Relaxed crystal structures

BaZnF4 (Cmc21), relaxed in PBE0:
{"group": "Cmc2_1", "cell": {"a": 4.185, "b": 14.779, "c": 5.897}, "sites": [["Ba", "4a", 0, 0.1504, 0], ["Zn", "4a", 0, 0.4149, 0.0442], ["F", "4a", 0, 0.0787, 0.5637], ["F", "4a", 0, 0.302, 0.2382], ["F", "4a", 0, 0.3362, 0.7721], ["F", "4a", 0, 0.4693, 0.3746]]}

BaMgF4 (Cmc21), relaxed in PBE0:
{"group": "Cmc2_1", "cell": {"a": 4.113, "b": 14.705, "c": 5.859}, "sites": [["Ba", "4a", 0, 0.1507, 0], ["Mg", "4a", 0, 0.4162, 0.0426], ["F", "4a", 0, 0.0791, 0.5565], ["F", "4a", 0, 0.3044, 0.2321], ["F", "4a", 0, 0.338, 0.7743], ["F", "4a", 0, 0.4728, 0.3585]]}

LiBF4 (Cc), relaxed in PBE0:
{"group": "Cc", "cell": {"a": 4.808, "b": 9.332, "c": 7.843, "beta": 108.47}, "sites": [["Li", "4a", 0.379, 0.1067, 0.7545], ["B", "4a", 0.0054, 0.1438, 0.0081], ["F", "4a", 0.9211, 0.2668, 0.0806], ["F", "4a", 0.1813, 0.0582, 0.1466], ["F", "4a", 0.7555, 0.0672, 0.9116], ["F", "4a", 0.1627, 0.1834, 0.8934]]}

LiBF4 (P1), relaxed in PBE0:
{"group": "P1", "cell": {"a": 7.298, "b": 5.151, "c": 5.116, "alpha": 65.99, "beta": 84.29, "gamma": 73.72}, "sites": [["Li", "1a", 0, 0.799, 0.119], ["Li", "1a", 0.4436, 0.1143, 0.6311], ["B", "1a", 0.0024, 0.4229, 0.7445], ["B", "1a", 0.4438, 0.7395, 0.2539], ["F", "1a", 0.9101, 0.1985, -0.1304], ["F", "1a", 0.5424, -0.1297, 0.0077], ["F", "1a", 0.0071, 0.5511, 0.9363], ["F", "1a", 0.4381, 0.8759, 0.4419], ["F", "1a", 0.1893, 0.3042, 0.6782], ["F", "1a", 0.9069, 0.6371, 0.4929], ["F", "1a", 0.534, 0.4398, 0.3878], ["F", "1a", 0.2574, 0.775, 0.1748]]}

KBF4 (R3m), relaxed in PBE0:
{"group": "R3m", "cell": {"a": 5.663, "c": 9.709}, "sites": [["K", "3a", 0, 0, 0.412], ["B", "3a", 0, 0, -0.0098], ["F", "3a", 0, 0, 0.1343], ["F", "9b", 0.8651, 0.1349, 0.9441]]}
